Relaxed structures: Rb2NaIrBr6

In Rb2NaIrBr6, a fraction x of the Rb atoms was replaced by K. Every composition used one cell of 20 atoms with 4 of these sites, and the atoms and the lattice relaxed.

Rb2NaIrBr6 (C2/m), relaxed in PBEsol (Quantum ESPRESSO):
{"group": "C2/m", "cell": {"a": 12.695, "b": 7.331, "c": 7.044, "beta": 90.0}, "sites": [["Br", "4i", 0.16, 0, 0.7054], ["Br", "8j", 0.08, 0.24, 0.2947], ["Ir", "2c", 0, 0, 0.5], ["Na", "2a", 0, 0, 0], ["Rb", "4i", 0.1667, 0.5, 0.6754]]}

KRbNaIrBr6 (Cm), relaxed in PBEsol (Quantum ESPRESSO):
{"group": "Cm", "cell": {"a": 12.61, "b": 7.282, "c": 7.057, "beta": 90.02}, "sites": [["Br", "2a", 0.1608, 0, 0.2975], ["Br", "2a", 0.3392, 0.5, 0.7076], ["Br", "4b", 0.0804, 0.2412, 0.7077], ["Br", "4b", 0.4196, 0.2588, 0.2974], ["Ir", "2a", 0.5, 0.5, 0.5027], ["K", "2a", 0.3335, 0, 0.6549], ["Na", "2a", 0, 0, 0.0017], ["Rb", "2a", 0.1666, 0.5, 0.3254]]}

K2NaIrBr6 (C2/m), relaxed in PBEsol (Quantum ESPRESSO):
{"group": "C2/m", "cell": {"a": 12.524, "b": 7.233, "c": 7.067, "beta": 90.01}, "sites": [["Br", "4i", 0.1617, 0, 0.2951], ["Br", "8j", 0.0809, 0.2425, 0.7049], ["Ir", "2c", 0, 0, 0.5], ["K", "4i", 0.1666, 0.5, 0.3452], ["Na", "2a", 0, 0, 0]]}
